Relaxed point defects in Cu2SiTe3 (Cc)

Each is one defect in a periodic cell, named by the atoms that it adds and removes. Nearby atoms may have rearranged, and its site needn't be the most stable one. Unless it was free, the lattice is the bulk crystal's, which may come from another functional.

One interstitial Zn atom (Cu16Si8Te24Zn, charge +2), relaxed in HSE06:
49
Lattice="-5.9425 -6.2662 6.8137 5.9425 -6.2662 -6.8137 8.4403 -6.2662 6.8201" pbc="T T T"
Cu 8.32 -9.298 -3.372
Cu 4.729 -7.307 -3.426
Te 3.635 -9.418 -2.542
Te 7.157 -7.239 -2.472
Te 3.655 -5.187 -2.546
Cu 3.704 -9.511 -0.013
Cu 10.834 -9.458 -0.023
Cu 3.571 -5.161 0.004
Cu 7.229 -11.479 0.125
Si 7.312 -7.372 0.118
Si 0.055 -7.334 0.119
Te 2.486 -7.386 0.79
Te 2.388 -3.012 0.834
Te 2.409 -11.504 0.93
Te 6.06 -9.374 0.885
Te 9.645 -11.491 0.976
Te 6.073 -5.237 0.953
Zn 3.334 -5.129 2.481
Cu 9.679 -15.586 3.423
Cu 5.978 -13.623 3.37
Cu -1.108 -9.372 3.383
Cu 6.091 -9.382 3.419
Cu 2.441 -7.317 3.391
Si 2.554 -11.45 3.525
Si -1.134 -5.209 3.509
Si 9.695 -11.456 3.58
Si 6.228 -5.252 3.553
Te 4.875 -15.771 4.228
Te 4.928 -11.485 4.236
Te 1.291 -9.421 4.247
Te 8.418 -13.568 4.349
Te 8.471 -9.41 4.293
Te -2.341 -7.334 4.322
Te 4.879 -7.319 4.343
Te 1.245 -5.207 4.342
Cu 8.429 -17.745 6.783
Cu 4.823 -11.474 6.787
Cu 1.339 -9.45 6.773
Cu 8.41 -9.439 6.819
Si -2.192 -7.279 6.918
Si 4.918 -7.345 6.987
Te 3.748 -13.611 7.625
Te 0.171 -7.369 7.642
Te 7.288 -15.654 7.659
Te 7.248 -11.499 7.748
Te 3.701 -9.39 7.7
Te 7.306 -7.311 7.651
Cu 3.68 -13.621 10.178
Te 2.652 -11.472 11.058

One interstitial Zn atom (Cu16Si8Te24Zn, charge +1, atomic moments summing to 0.6 μB), loosely relaxed in HSE06:
49
Lattice="-5.9425 -6.2662 6.8137 5.9425 -6.2662 -6.8137 8.4403 -6.2662 6.8201" pbc="T T T"
Cu 8.454 -9.344 -3.393
Cu 4.754 -7.351 -3.375
Te 3.669 -5.198 -2.59
Te 3.604 -9.441 -2.52
Te 7.2 -7.301 -2.52
Cu 3.739 -9.512 0.013
Cu 3.698 -5.192 -0.045
Cu 0.036 -3.189 0.025
Cu 7.23 -11.455 0.086
Cu 10.876 -9.461 0.11
Si 0.093 -7.336 0.126
Si 7.36 -7.34 0.069
Te 2.526 -7.366 0.767
Te 2.468 -3.074 0.823
Te 2.426 -11.515 0.914
Te 6.103 -9.334 0.902
Te 9.657 -11.531 0.988
Zn 3.565 -5.195 2.465
Cu 6.007 -13.584 3.379
Cu -1.128 -9.335 3.425
Cu 2.459 -7.304 3.374
Cu 9.621 -15.667 3.492
Si 2.543 -11.463 3.509
Cu 6.074 -9.315 3.452
Si -1.109 -5.196 3.52
Si 5.974 -5.204 3.495
Si 9.705 -11.457 3.578
Te 4.919 -11.453 4.227
Te 1.294 -9.414 4.196
Te 8.471 -9.418 4.313
Te -2.366 -7.297 4.329
Te 1.277 -5.198 4.306
Te 4.889 -15.634 4.382
Te 8.437 -13.569 4.356
Te 4.84 -7.312 4.485
Cu 1.436 -9.374 6.705
Cu 8.425 -17.762 6.77
Cu 4.848 -11.483 6.789
Si -2.176 -7.3 6.924
Si 4.985 -7.397 7.075
Te 0.251 -11.459 7.609
Te 0.195 -7.356 7.642
Te 7.35 -15.655 7.701
Te 3.774 -13.605 7.666
Te 7.379 -7.336 7.716
Te 7.275 -11.504 7.753
Te 3.729 -9.418 7.767
Cu 3.625 -13.576 10.22
Te 2.446 -11.492 11.035

One interstitial Zn atom (Cu16Si8Te24Zn), loosely relaxed in HSE06:
49
Lattice="-5.9425 -6.2662 6.8137 5.9425 -6.2662 -6.8137 8.4403 -6.2662 6.8201" pbc="T T T"
Cu 4.733 -7.306 -3.446
Cu 8.346 -9.46 -3.255
Te 3.657 -9.423 -2.593
Te 3.701 -5.166 -2.576
Te 7.083 -7.345 -2.338
Cu 3.731 -9.326 -0.062
Cu 3.553 -5.156 -0.028
Cu 7.132 -11.482 0.059
Cu 10.807 -9.393 0.149
Si 0.107 -7.306 0.141
Cu 0.021 -3.157 0.06
Si 7.197 -7.391 0.177
Te 2.356 -11.313 0.666
Te 2.491 -7.287 0.846
Te 5.969 -5.246 0.919
Te 2.434 -3.054 0.891
Te 9.584 -11.482 0.966
Te 6.025 -9.406 1.014
Zn 3.822 -13.82 2.719
Si 2.75 -11.755 3.292
Cu 9.705 -15.634 3.4
Cu -0.957 -9.373 3.42
Cu 2.368 -7.47 3.398
Cu 6.171 -13.515 3.516
Cu 6.182 -9.247 3.533
Si -1.051 -5.196 3.535
Si 6.101 -5.209 3.489
Si 9.756 -11.409 3.561
Te 1.434 -9.686 4.197
Te -2.306 -7.333 4.217
Te 8.567 -9.366 4.342
Te 1.308 -5.333 4.311
Te 4.922 -15.697 4.39
Te 8.56 -13.56 4.362
Te 5.065 -11.351 4.359
Te 4.809 -7.261 4.357
Cu 8.348 -17.683 6.715
Cu 1.281 -9.487 6.735
Si -2.361 -7.212 6.812
Cu 4.824 -11.41 6.878
Si 4.934 -7.301 6.96
Te 3.662 -13.543 7.636
Te 0.046 -7.378 7.629
Te 7.322 -7.279 7.636
Te 7.301 -15.598 7.696
Te 3.654 -9.308 7.69
Te 7.26 -11.484 7.771
Cu 3.7 -13.551 10.176
Te 2.536 -11.447 11.006
